Relaxed surfaces of Gd10S19 (P42/n)

Miller indices refer to the conventional cell with roughly a = 8.8 Å, c = 15.9 Å. A slab's termination, or an adsorbate's site, needn't be the most stable one. Unless it was free, the lattice is the bulk crystal's, which may come from another functional.

A (001) slab (20 Gd and 38 S atoms), relaxed in RPBE:
58
Lattice="8.8593 0 0 0 8.8593 0 0 0 29.4587" pbc="T T F"
S 0.498 1.307 7.643
S 3.932 3.123 7.643
S 7.493 4.839 7.738
S 2.215 6.645 7.657
S 5.796 8.45 7.738
Gd 3.162 0.47 8.345
Gd 1.268 3.959 8.345
Gd 6.645 2.215 8.569
Gd 4.797 5.783 8.676
Gd 8.492 7.506 8.676
S 7.86 0.65 10.72
S 4.699 1.726 10.703
S 8.59 2.703 10.703
S 5.429 3.78 10.72
S 2.691 4.701 10.707
S 0.635 5.425 10.694
S 6.645 6.645 10.719
S 3.794 7.864 10.694
S 1.739 8.588 10.707
Gd 7.513 4.796 12.787
Gd 5.776 8.493 12.787
Gd 2.215 6.645 12.871
Gd 0.477 1.294 13.079
Gd 3.953 3.136 13.079
S 4.851 5.771 13.555
S 8.438 7.518 13.555
S 3.109 0.481 13.726
S 6.645 2.215 13.692
S 1.321 3.948 13.726
S 7.539 4.911 15.733
S 5.75 8.378 15.733
S 2.215 6.645 15.767
S 0.422 1.342 15.904
S 4.008 3.088 15.904
Gd 4.906 5.724 16.379
Gd 8.383 7.565 16.379
Gd 6.645 2.215 16.587
Gd 3.083 0.366 16.671
Gd 1.347 4.064 16.671
S 2.215 2.215 18.74
S 3.431 5.08 18.738
S 0.999 8.209 18.738
S 7.121 0.271 18.752
S 5.066 0.995 18.765
S 8.223 3.435 18.765
S 6.169 4.158 18.752
S 0.269 6.156 18.755
S 4.16 7.133 18.755
Gd 0.367 1.353 20.782
Gd 4.063 3.076 20.782
Gd 2.215 6.645 20.89
Gd 7.591 4.9 21.114
Gd 5.698 8.389 21.114
S 3.063 0.409 21.721
S 1.367 4.02 21.721
S 6.645 2.215 21.802
S 4.927 5.736 21.816
S 8.362 7.553 21.816

A (001) slab with H added as an adsorbate (20 Gd, 1 H and 38 S atoms), relaxed in RPBE with the first 39 atoms held:
59
Lattice="8.8593 0 0 0 8.8593 0 0 0 29.4587" pbc="T T F"
S 0.498 1.307 6.393
S 3.932 3.123 6.393
S 2.215 6.645 6.407
S 7.493 4.839 6.488
S 5.796 8.45 6.488
Gd 3.162 0.47 7.095
Gd 1.268 3.959 7.095
Gd 6.645 2.215 7.319
Gd 4.797 5.783 7.426
Gd 8.492 7.506 7.426
S 0.635 5.425 9.444
S 3.794 7.864 9.444
S 7.86 0.65 9.47
S 4.699 1.726 9.453
S 8.59 2.703 9.453
S 5.429 3.78 9.47
S 2.691 4.701 9.457
S 6.645 6.645 9.469
S 1.739 8.588 9.457
Gd 7.513 4.796 11.537
Gd 5.776 8.493 11.537
Gd 2.215 6.645 11.621
Gd 0.477 1.294 11.829
Gd 3.953 3.136 11.829
S 4.851 5.771 12.305
S 8.438 7.518 12.305
S 6.645 2.215 12.442
S 3.109 0.481 12.476
S 1.321 3.948 12.476
S 7.539 4.911 14.483
S 2.215 6.645 14.517
S 5.75 8.378 14.483
S 0.422 1.342 14.654
S 4.008 3.088 14.654
Gd 4.906 5.724 15.129
Gd 8.383 7.565 15.129
Gd 6.645 2.215 15.337
Gd 3.083 0.366 15.421
Gd 1.347 4.064 15.421
S 7.112 0.264 17.545
S 8.214 3.437 17.543
S 6.159 4.175 17.533
S 3.428 5.094 17.514
S 0.235 6.152 17.544
S 0.996 8.196 17.545
S 5.044 0.994 17.585
S 2.235 2.176 17.563
S 4.156 7.152 17.562
Gd 0.223 1.392 19.464
Gd 4.146 3.174 19.495
Gd 2.157 6.514 19.629
Gd 7.591 4.887 19.901
Gd 5.803 8.308 19.854
S 1.348 3.998 20.518
S 3.041 0.412 20.559
S 6.615 2.208 20.605
S 4.919 5.731 20.631
S 8.372 7.543 20.632
H 2.991 0.356 21.912

A (001) slab with H added as an adsorbate (20 Gd, 1 H and 38 S atoms), relaxed in RPBE with the first 39 atoms held:
59
Lattice="8.8593 0 0 0 8.8593 0 0 0 29.4587" pbc="T T F"
S 0.498 1.307 6.393
S 3.932 3.123 6.393
S 2.215 6.645 6.407
S 7.493 4.839 6.488
S 5.796 8.45 6.488
Gd 3.162 0.47 7.095
Gd 1.268 3.959 7.095
Gd 6.645 2.215 7.319
Gd 4.797 5.783 7.426
Gd 8.492 7.506 7.426
S 0.635 5.425 9.444
S 3.794 7.864 9.444
S 7.86 0.65 9.47
S 4.699 1.726 9.453
S 8.59 2.703 9.453
S 5.429 3.78 9.47
S 2.691 4.701 9.457
S 6.645 6.645 9.469
S 1.739 8.588 9.457
Gd 7.513 4.796 11.537
Gd 5.776 8.493 11.537
Gd 2.215 6.645 11.621
Gd 0.477 1.294 11.829
Gd 3.953 3.136 11.829
S 4.851 5.771 12.305
S 8.438 7.518 12.305
S 6.645 2.215 12.442
S 3.109 0.481 12.476
S 1.321 3.948 12.476
S 7.539 4.911 14.483
S 2.215 6.645 14.517
S 5.75 8.378 14.483
S 0.422 1.342 14.654
S 4.008 3.088 14.654
Gd 4.906 5.724 15.129
Gd 8.383 7.565 15.129
Gd 6.645 2.215 15.337
Gd 3.083 0.366 15.421
Gd 1.347 4.064 15.421
S 7.117 0.259 17.548
S 8.209 3.436 17.546
S 6.159 4.181 17.534
S 3.426 5.097 17.518
S 0.238 6.147 17.548
S 0.983 8.193 17.548
S 5.058 1.003 17.572
S 2.228 2.185 17.567
S 4.157 7.152 17.555
H 2.982 0.54 19.257
Gd 0.194 1.395 19.489
Gd 4.154 3.197 19.513
Gd 2.153 6.513 19.649
Gd 7.59 4.897 19.899
Gd 5.786 8.31 19.863
S 1.342 4.001 20.519
S 3.042 0.367 20.617
S 6.61 2.215 20.605
S 4.916 5.725 20.63
S 8.351 7.544 20.63

A (001) slab (20 Gd and 38 S atoms), relaxed in r2SCAN:
58
Lattice="8.7563 0 0 0 8.7563 0 0 0 29.2996" pbc="T T F"
S 0.486 1.29 7.652
S 3.892 3.089 7.652
S 2.189 6.567 7.673
S 7.402 4.79 7.752
S 5.732 8.344 7.752
Gd 3.128 0.47 8.346
Gd 1.25 3.908 8.346
Gd 6.567 2.189 8.555
Gd 4.737 5.716 8.681
Gd 8.397 7.419 8.681
S 7.757 0.654 10.686
S 4.635 1.703 10.672
S 8.499 2.675 10.672
S 5.377 3.725 10.686
S 2.663 4.638 10.678
S 0.639 5.372 10.669
S 6.567 6.567 10.69
S 3.74 7.762 10.669
S 1.715 8.497 10.678
Gd 7.427 4.735 12.719
Gd 5.707 8.399 12.719
Gd 2.189 6.567 12.818
Gd 0.478 1.276 13.012
Gd 3.9 3.102 13.012
S 4.799 5.706 13.489
S 8.335 7.428 13.489
S 6.567 2.189 13.622
S 3.075 0.471 13.664
S 1.303 3.907 13.664
S 7.454 4.849 15.636
S 5.681 8.285 15.636
S 2.189 6.567 15.678
S 0.421 1.328 15.81
S 3.957 3.05 15.81
Gd 4.856 5.654 16.287
Gd 8.278 7.481 16.287
Gd 6.567 2.189 16.481
Gd 3.049 0.357 16.58
Gd 1.329 4.021 16.58
S 7.041 0.259 18.621
S 5.017 0.994 18.63
S 2.189 2.189 18.61
S 8.118 3.384 18.63
S 6.093 4.119 18.621
S 3.379 5.032 18.614
S 0.257 6.081 18.627
S 4.121 7.054 18.627
S 0.999 8.103 18.614
Gd 0.359 1.337 20.619
Gd 4.019 3.041 20.619
Gd 2.189 6.567 20.744
Gd 7.507 4.848 20.953
Gd 5.628 8.286 20.953
S 3.024 0.412 21.548
S 1.354 3.966 21.548
S 6.567 2.189 21.626
S 4.864 5.668 21.647
S 8.27 7.467 21.647

A (122) slab (60 Gd and 114 S atoms), relaxed in r2SCAN:
174
Lattice="18.1395 0 0 4.2268 19.118 0 0 0 25.8985" pbc="T T F"
S 5.004 16.196 7.582
S 8.691 16.543 7.595
S 13.55 11.109 7.673
S 15.548 7.003 7.822
S 5.619 18.212 7.776
Gd 4.283 0.067 8.081
Gd 15.702 9.614 8.06
S 2.192 1.898 8.25
S 5.393 2.723 8.286
S 10.147 13.134 8.378
Gd 17.805 1.251 8.486
S 17.203 3.768 8.473
S 2.45 4.995 8.473
S 3.031 7.039 8.511
S 16.72 12.286 8.506
Gd 11.172 10.701 8.56
Gd 5.239 5.453 8.693
S 3.44 10.194 8.763
Gd 16.625 14.961 8.826
Gd 10.929 15.725 8.824
S 13.866 16.066 8.793
S 3.721 12.28 8.957
S 17.338 17.657 8.979
S 11.032 18.677 9.004
Gd 18.124 6.337 9.117
S 6.356 8.029 9.142
S 18.103 9.143 9.17
Gd 6.06 10.862 9.375
S 4.131 15.792 9.429
S 10.166 0.431 9.535
Gd 12.905 1.444 9.473
Gd 7.726 2.134 9.588
S 10.719 3.345 9.57
Gd 6.944 16.2 9.691
S 7.661 4.896 9.825
S 11.046 5.438 9.789
S 14.014 3.881 9.903
Gd 13.783 6.667 9.878
Gd 19.289 11.606 9.944
S 6.908 13.431 9.901
S 18.99 14.468 9.864
S 15.583 0.757 10.135
S 11.474 8.42 10.156
Gd 19.747 17.026 10.338
S 8.614 10.319 10.378
Gd 14.761 12.138 10.508
Gd 3.359 2.708 10.587
Gd 8.792 7.361 10.618
S 14.785 9.36 10.6
S 13.007 16.319 10.701
S 7.903 18.844 10.656
S 12.037 11.594 10.847
S 12.491 13.707 10.832
S 0.703 1.4 10.959
Gd 16.496 3.449 11.08
Gd 4.281 8.11 11.119
Gd 9.464 12.94 11.053
S 9.411 15.744 11.067
S 16.268 6.308 11.196
Gd 15.494 17.603 11.199
S 4.471 5.253 11.263
S 15.817 14.721 11.312
S 9.204 0.553 11.42
S 19.146 4.647 11.351
S 19.685 7.404 11.636
S 5.952 2.084 11.731
Gd 10.557 18.358 11.696
Gd 17.27 8.902 11.822
S 20.045 9.512 11.924
S 5.263 10.65 11.915
S 12.489 1.08 12.025
Gd 12.168 3.992 11.982
S 17.199 11.673 11.976
Gd 5.086 13.524 11.962
S 21.224 15.57 12.247
S 20.513 12.526 12.328
S 21.614 17.651 12.31
Gd 6.917 4.578 12.453
S 6.762 7.504 12.532
S 18.008 17.114 12.484
S 9.605 5.263 12.614
S 13.125 6.54 12.644
Gd 12.771 9.46 12.635
Gd 18.373 14.285 12.64
S 6.35 16.045 12.587
S 17.754 1.422 12.795
Gd 6.148 18.8 12.807
S 10.071 8.467 13.106
Gd 7.764 10.207 13.093
Gd 15.053 0.43 13.265
S 14.7 3.35 13.257
S 18.219 4.627 13.287
S 7.564 12.962 13.314
Gd 13.68 14.724 13.262
S 2.924 2.386 13.369
Gd 2.768 5.312 13.448
S 14.044 11.895 13.417
S 10.44 11.357 13.583
S 11.54 16.484 13.572
S 10.831 13.438 13.65
Gd 15.656 5.899 13.92
S 15.335 8.811 13.875
Gd 8.828 15.482 13.939
S 14.855 17.336 13.927
S 7.779 0.379 13.977
S 8.649 18.358 13.986
Gd 10.555 0.988 14.079
S 3.733 7.806 14.169
Gd 3.356 10.65 14.204
S 8.139 2.486 14.264
S 8.678 5.244 14.549
S 18.621 9.339 14.481
S 5.214 4.637 14.637
S 16.236 14.288 14.591
S 11.556 3.582 14.706
Gd 16.559 11.406 14.704
Gd 5.404 1.78 14.782
Gd 11.329 6.441 14.821
S 4.503 13.262 14.833
Gd 4.451 16.066 14.846
S 8.983 8.491 14.941
S 20.022 17.414 15.044
S 19.565 15.3 15.064
S 6.01 10.163 15.245
S 19.045 12.691 15.201
S 13.04 0.531 15.299
Gd 0.893 2.528 15.283
Gd 6.325 7.181 15.314
Gd 17.297 16.87 15.403
S 5.298 18.688 15.521
Gd 12.301 11.983 15.562
S 16.35 1.471 15.747
S 12.241 9.134 15.765
Gd 14.041 3.223 16.023
S 13.811 6.009 15.999
S 13.059 14.539 16.035
S 7.005 15.575 15.999
Gd 12.763 17.401 15.958
S 16.779 4.452 16.112
S 2.024 4.994 16.075
Gd 6.971 12.806 16.211
S 17.106 6.545 16.331
Gd 1.959 7.756 16.313
Gd 14.919 8.447 16.427
S 17.659 9.46 16.366
S 9.781 13.216 16.473
Gd 7.852 18.144 16.526
S 9.721 0.748 16.73
S 3.33 1.861 16.759
Gd 9.698 3.554 16.783
S 2.881 10.331 16.897
S 14.712 11.351 16.92
S 10.19 16.724 16.943
S 18.186 12.945 17.109
Gd 2.985 13.282 17.077
Gd 15.424 14.048 17.075
S 10.47 18.809 17.14
Gd 4.447 4.436 17.207
Gd 20.875 18.302 17.335
S 6.657 2.852 17.39
S 7.234 4.898 17.428
S 10.622 6.121 17.428
Gd 10.02 8.639 17.416
S 15.32 16.722 17.395
S 3.767 15.873 17.521
S 4.292 7.167 17.614
S 7.493 7.989 17.651
Gd 12.119 0.276 17.837
Gd 5.404 9.823 17.82
S 12.28 2.885 18.081
S 8.293 10.795 18.127
S 18.488 17.869 18.195
S 5.222 12.464 18.305
S 8.909 12.811 18.32

A (101) slab (40 Gd and 76 S atoms), relaxed in r2SCAN:
116
Lattice="8.7563 0 0 0 18.1395 0 0 0 31.0935" pbc="T T F"
S 5.744 10.679 7.748
S 6.532 7.268 7.885
Gd 8.162 9.489 8.395
S 4.038 0.906 8.534
S 0.831 6.994 8.586
S 5.005 15.652 8.672
S 1.224 3.454 8.869
Gd 7.714 5.041 8.93
S 2.131 9.972 9.249
Gd 5.829 12.889 9.225
Gd 6.464 18.118 9.168
S 2.788 6.597 9.257
S 7.085 15.404 9.295
Gd 4.697 8.772 9.515
Gd 3.764 3.366 9.691
S 8.274 11.966 9.651
S 0.403 0.108 9.98
S 6.601 2.641 10.149
S 5.371 5.886 10.26
S 0.915 14.919 10.305
Gd 3.029 17.309 10.45
Gd 2.086 12.252 10.774
S 7.412 8.835 10.88
S 4.842 11.184 11.113
Gd 1.353 8.029 11.224
S 4.095 14.423 11.195
Gd 0.451 2.552 11.287
S 8.692 5.411 11.423
S 5.675 17.624 11.676
S 3.077 1.691 11.763
S 4.59 4.885 11.99
Gd 8.334 16.661 12.049
S 0.275 13.996 12.117
Gd 7.468 11.293 12.176
S 3.921 8.195 12.367
Gd 6.533 7.008 12.732
S 1.339 10.477 12.694
Gd 5.7 2.167 12.908
S 3.405 13.494 13.022
S 7.75 4.434 13.062
S 2.213 16.794 13.131
S 8.314 0.972 13.429
Gd 4.856 15.798 13.648
S 1.736 3.945 13.849
S 0.481 7.359 13.921
Gd 4.015 10.728 13.854
S 6.1 13.065 13.861
S 6.552 9.51 14.171
Gd 3.099 6.372 14.297
Gd 2.177 1.159 14.509
S 3.738 3.594 14.499
S 8.121 12.701 14.513
S 7.453 15.998 14.675
S 4.805 0.162 14.929
Gd 1.34 14.779 14.959
S 5.693 6.359 15.347
Gd 0.351 9.863 15.357
S 6.576 3.06 15.473
S 2.181 12.085 15.621
Gd 8.406 5.281 15.737
S 3.064 8.785 15.747
Gd 7.417 0.366 16.135
S 3.952 14.983 16.165
S 1.304 17.286 16.419
S 0.636 2.444 16.581
S 5.019 11.551 16.596
Gd 6.58 13.985 16.585
Gd 5.658 8.773 16.797
S 2.205 5.635 16.923
S 2.656 2.079 17.234
Gd 4.742 4.417 17.24
S 8.276 7.786 17.174
S 7.021 11.2 17.245
Gd 3.9 17.486 17.446
S 0.443 14.173 17.666
S 1.007 10.711 18.032
S 6.543 16.49 17.963
S 5.352 1.651 18.072
Gd 3.057 12.978 18.186
S 7.417 4.667 18.401
Gd 2.224 8.137 18.362
S 4.836 6.95 18.727
Gd 1.288 3.852 18.918
S 8.481 1.149 18.978
Gd 0.422 16.624 19.045
S 4.167 10.26 19.105
S 5.68 13.454 19.331
S 3.082 15.661 19.418
S 0.065 9.734 19.671
Gd 8.305 12.593 19.808
S 4.662 0.722 19.899
Gd 7.404 7.115 19.87
S 3.915 3.961 19.982
S 1.345 6.31 20.214
Gd 6.671 2.892 20.321
Gd 5.727 15.975 20.644
S 7.841 0.226 20.789
S 3.386 9.259 20.835
S 2.156 12.503 20.945
S 8.354 15.036 21.114
S 0.483 3.178 21.443
Gd 4.993 11.778 21.403
Gd 4.06 6.373 21.579
S 6.626 5.173 21.845
S 5.969 8.547 21.838
S 1.675 17.879 21.801
Gd 2.928 2.256 21.869
Gd 2.293 15.165 21.926
Gd 1.043 10.103 22.164
S 7.533 11.69 22.225
S 3.751 17.631 22.421
S 7.926 8.151 22.508
S 4.718 14.239 22.56
Gd 0.595 5.655 22.699
S 2.225 7.877 23.209
S 3.013 4.465 23.346

A (201) slab (60 Gd and 114 S atoms), relaxed in r2SCAN with the first 71 atoms held:
174
Lattice="8.7563 0 0 0 32.9568 0 0 0 29.0387" pbc="T T F"
S 8.5 26.355 11.983
S 1.327 31.634 12.104
Gd 8.397 11.931 12.154
S 7.046 18.056 12.198
Gd 5.653 15.604 12.285
S 6.567 9.742 12.443
S 3.907 29.336 12.382
S 4.802 6.8 12.526
Gd 3.05 20.038 12.637
S 6.088 1.441 12.693
Gd 0.479 23.728 12.704
S 7.454 4.508 12.783
S 8.285 14.754 12.905
S 4.635 26.1 12.907
Gd 6.567 28.29 13.014
S 0.997 17.809 13.071
S 2.189 12.573 13.223
Gd 4.019 32.145 13.183
Gd 1.328 3.368 13.33
S 3.076 22.883 13.305
S 8.105 1.237 13.403
S 0.651 9.426 13.593
Gd 7.428 7.294 13.666
S 5.68 20.736 13.691
Gd 4.738 11.474 13.813
S 6.567 31.046 13.773
S 7.76 25.81 13.925
Gd 2.189 15.329 13.983
S 4.121 17.519 14.089
S 0.471 28.865 14.092
S 1.302 6.154 14.214
S 2.668 9.221 14.304
Gd 8.277 19.891 14.292
Gd 5.707 23.581 14.36
S 3.955 3.862 14.47
S 2.189 0.921 14.553
S 4.849 14.283 14.614
Gd 3.103 28.015 14.711
S 1.71 25.563 14.799
Gd 0.36 31.688 14.843
S 7.429 11.985 14.893
S 0.257 17.264 15.013
Gd 6.567 2.991 15.124
S 8.333 22.574 15.086
Gd 3.899 6.572 15.163
S 5.375 8.986 15.181
S 2.189 20.23 15.334
S 3.727 25.375 15.514
S 3.051 30.696 15.508
Gd 1.275 11.282 15.636
Gd 7.481 14.696 15.582
S 5.03 0.603 15.703
S 5.706 28.238 15.709
S 6.567 5.747 15.884
S 3.382 16.992 16.036
S 0.424 3.404 16.132
Gd 4.858 19.406 16.055
Gd 2.189 22.986 16.093
S 8.5 8.713 16.204
S 1.327 13.993 16.325
S 7.046 0.415 16.418
Gd 8.397 27.247 16.375
Gd 5.653 30.919 16.506
S 3.907 11.695 16.603
S 4.802 22.116 16.747
S 6.567 25.057 16.664
Gd 3.05 2.396 16.858
Gd 0.479 6.086 16.925
S 6.088 16.757 16.913
S 7.454 19.824 17.004
S 8.285 30.069 17.125
S 7.865 10.655 7.526
S 0.574 5.974 7.746
S 4.177 14.016 8.238
S 6.484 27.607 8.17
S 6.074 19.014 8.297
Gd 8.444 29.519 8.327
S 0.749 2.71 8.621
Gd 0.6 8.494 8.644
S 7.557 22.412 8.599
S 8.389 32.185 8.627
Gd 2.901 4.918 8.73
S 8.086 18.835 8.929
Gd 6.639 13.123 8.965
S 2.274 30.113 8.968
Gd 4.313 16.839 9.131
S 3.153 7.631 9.156
S 0.793 27.085 9.155
S 5.636 5.306 9.408
Gd 1.123 21.15 9.392
S 7.285 10.34 9.53
Gd 7.629 24.989 9.592
S 6.661 15.747 9.662
Gd 4.706 29.087 9.742
S 4.005 2.267 9.848
Gd 2.131 32.781 9.786
S 0.416 13.57 9.892
S 2.775 26.884 9.869
Gd 8.256 4.695 9.976
S 2.195 18.485 9.969
S 1.324 23.851 10.125
S 3.816 21.501 10.202
Gd 5.615 8.085 10.307
Gd 3.008 12.915 10.413
S 4.78 31.878 10.411
S 0.214 2.022 10.549
S 1.746 10.336 10.45
Gd 6.455 20.706 10.529
Gd 0.28 16.489 10.673
S 7.458 29.632 10.792
S 8.337 7.321 10.884
S 5.388 26.582 10.939
Gd 3.843 24.131 11.004
S 3.756 10.168 11.125
Gd 7.389 32.402 11.136
S 2.155 4.98 11.225
S 3.046 15.474 11.296
Gd 1.34 28.825 11.41
S 5.696 12.907 11.49
S 5.056 18.263 11.461
S 6.547 23.408 11.655
S 3.278 1.723 11.756
Gd 4.896 4.012 11.817
Gd 2.202 7.748 11.903
S 0.38 21.008 11.933
S 4.661 8.455 17.143
S 1.266 0.103 17.389
Gd 6.659 10.68 17.399
Gd 3.952 14.538 17.351
S 3.107 5.253 17.47
Gd 1.41 18.714 17.467
S 2.203 27.856 17.48
S 8.095 16.605 17.76
S 5.678 3.093 17.931
S 6.569 13.487 17.967
Gd 7.521 22.473 17.997
S 0.69 24.736 17.97
Gd 4.844 26.637 18.022
S 7.886 8.168 18.175
S 0.538 11.341 18.301
Gd 8.322 2.17 18.422
S 1.395 21.464 18.381
Gd 2.332 30.517 18.385
Gd 5.73 5.906 18.58
S 2.193 16.296 18.712
S 3.921 19.244 18.653
S 4.877 29.487 18.83
Gd 3.143 10.42 18.897
Gd 0.545 14.137 18.944
S 4.248 32.732 18.871
S 7.385 27.405 19.086
S 1.654 7.932 19.174
Gd 6.352 18.48 19.238
S 2.503 24.64 19.165
S 8.317 4.869 19.305
S 0.59 32.58 19.332
Gd 4.051 22.022 19.364
S 5.749 24.329 19.443
S 2.123 2.66 19.522
Gd 7.492 30.094 19.625
S 3.08 13.164 19.74
Gd 1.081 26.875 19.724
S 3.704 7.74 19.926
S 5.666 10.642 19.95
Gd 2.269 5.387 20.039
S 6.556 20.977 20.094
S 5.979 32.744 20.077
Gd 4.598 2.183 20.209
Gd 5.643 13.214 20.44
S 1.152 29.383 20.629
S 5.979 15.977 20.716
S 4.747 4.694 20.959
S 7.699 14.861 21.212
S 4.652 23.966 21.178

A (212) slab (60 Gd and 114 S atoms), relaxed in r2SCAN with the first 58 atoms held:
174
Lattice="18.1395 0 0 -4.2268 19.118 0 0 0 25.219" pbc="T T F"
S 10.58 7.333 11.213
S 1.074 9.254 11.236
S 0.242 13.094 11.202
S 8.876 15.016 11.225
S 2.88 1.639 11.274
S 11.567 3.535 11.319
S 2.096 5.451 11.274
S 9.836 11.198 11.274
S -0.472 16.966 11.319
S 4.926 18.118 11.344
S 8.196 18.882 11.274
S 16.909 4.792 11.391
S 17.706 0.519 11.688
S 8.191 2.367 11.742
S 7.264 6.619 11.731
S 6.325 10.868 11.714
S 14.964 12.72 11.776
S 15.758 8.446 12.071
S 5.389 14.241 12.125
Gd 3.549 9.829 12.408
Gd 11.352 15.49 12.438
Gd 5.384 2.193 12.538
Gd 14.137 4.193 12.545
Gd 13.003 7.942 12.474
Gd 12.34 11.752 12.538
Gd 2.666 13.603 12.503
Gd 2.139 17.468 12.531
Gd 14.968 0.237 12.631
Gd 0.859 3.148 12.574
Gd 4.6 6.08 12.645
Gd 8.631 8.991 12.588
Gd 10.596 1.286 12.745
Gd 9.462 5.035 12.674
Gd 0.075 7.035 12.681
Gd -0.907 10.878 12.688
Gd -1.434 14.743 12.715
Gd 7.032 16.594 12.681
Gd 8.02 12.856 12.781
Gd -2.317 18.517 12.811
S 7.841 0.782 13.148
S 13.983 14.105 13.094
S 4.408 15.626 13.443
S 16.334 2.609 13.488
S 15.408 6.86 13.477
S 5.892 8.709 13.531
S 13.047 17.478 13.505
S 6.69 4.436 13.828
S 3.363 3.777 13.945
S 12.032 5.693 13.9
S 2.579 7.589 13.945
S 11.176 9.464 13.945
S 14.445 10.228 13.875
S 1.705 11.38 13.9
S 9.535 17.148 13.945
S 13.018 1.895 14.006
S 10.496 13.33 13.994
S 0.99 15.252 14.017
S 0.158 19.091 13.983
S 16.811 2.533 7.141
S 7.56 10.531 7.592
S 8.501 0.666 7.744
S 13.822 0.056 7.849
S 4.373 1.888 7.833
S 13.323 3.981 7.81
S -0.575 8.227 7.8
S 2.946 9.728 7.798
S 11.556 11.655 7.846
S 10.668 15.424 7.786
S 0.917 17.238 7.756
S 3.824 5.88 7.893
S 8.562 7.269 7.904
S 12.671 7.856 7.859
S 2.181 13.56 7.932
S 9.873 3.832 8.148
S -1.471 11.889 8.066
S 7.145 14.546 8.229
S -2.551 16.264 8.168
S -0.004 2.723 8.77
S 7.942 8.972 8.893
Gd 3.281 17.786 8.913
Gd 16.244 0.664 9.05
Gd 6.892 2.267 8.957
Gd 15.783 4.306 9.021
Gd 9.581 13.236 9.041
Gd 12.345 1.923 9.116
Gd 11.646 5.655 9.136
Gd 2 7.512 9.112
Gd 10.868 9.402 9.106
Gd 5.222 10.229 9.093
Gd 1.17 11.297 9.054
Gd 13.914 12.197 9.127
Gd 0.239 15.039 9.085
Gd 12.914 15.988 9.101
Gd 8.775 16.93 9.114
Gd 3.015 3.714 9.199
Gd 15.049 8.219 9.195
Gd -0.687 18.838 9.197
Gd 6.285 6.302 9.254
S -0.761 6.663 9.269
Gd 4.662 14.182 9.376
S 8.56 4.391 9.686
S -2.789 14.792 9.675
S -1.939 10.772 9.769
S 5.846 16.824 9.851
S -3.755 18.384 10.139
S 6.717 12.444 10.235
S 12.05 13.761 10.443
S 5.926 0.227 10.493
S 14.709 2.218 10.539
S 13.951 6.089 10.521
S 4.424 8.031 10.493
S 13.101 9.966 10.54
S 3.448 11.841 10.537
S 11.184 17.482 10.519
S 5.3 4.119 10.56
S 2.559 15.599 10.56
S 1.034 1.197 14.726
S 9.648 3.139 14.698
S 0.158 5.109 14.659
S 8.889 7.009 14.68
S -0.468 9.001 14.726
S 8.188 10.864 14.7
S -1.327 12.747 14.659
S -2.216 16.505 14.682
S 6.271 18.38 14.679
S 7.322 14.585 14.776
S 12.655 15.902 14.984
S 4.987 9.961 15.081
S 13.525 11.522 15.367
S 3.172 17.574 15.45
S 15.037 4.835 15.534
S 4.022 13.554 15.543
Gd 14.709 14.164 15.843
S 6.221 2.565 15.948
Gd 8.551 1.009 16.024
Gd 17.313 2.926 15.965
Gd 2.442 5.514 16.02
Gd 1.918 9.507 16.021
Gd 3.459 1.716 16.106
Gd 11.953 3.573 16.083
Gd 11.254 7.306 16.103
Gd 10.597 11.416 16.105
Gd 6.459 12.359 16.118
Gd 0.993 13.306 16.134
Gd 5.458 16.149 16.092
Gd -3.991 18.117 16.126
Gd 8.504 18.944 16.114
Gd 7.816 4.922 16.198
Gd 7.355 8.564 16.169
Gd 9.792 15.111 16.178
Gd 0.062 17.049 16.165
S 15.656 0.256 16.325
Gd -1.437 6.96 16.262
Gd -2.05 10.56 16.306
S 5.464 6.505 16.45
S 12.227 13.8 16.99
S 13.728 5.393 17.076
S 3.784 12.083 17.051
S 2.704 16.458 17.152
S 15.037 1.959 17.315
S 1.635 3.347 17.326
S -0.948 14.786 17.287
S 6.034 1.002 17.419
S 10.928 1.372 17.36
S 10.276 5.247 17.408
S 1.084 7.339 17.386
S 9.776 9.172 17.37
S 8.704 12.923 17.433
S 7.815 16.692 17.373
S -1.714 18.618 17.421
S 15.092 8.563 17.472
S 0.315 11.107 17.463
S 11.81 17.815 17.626
S 6.788 6.696 18.078
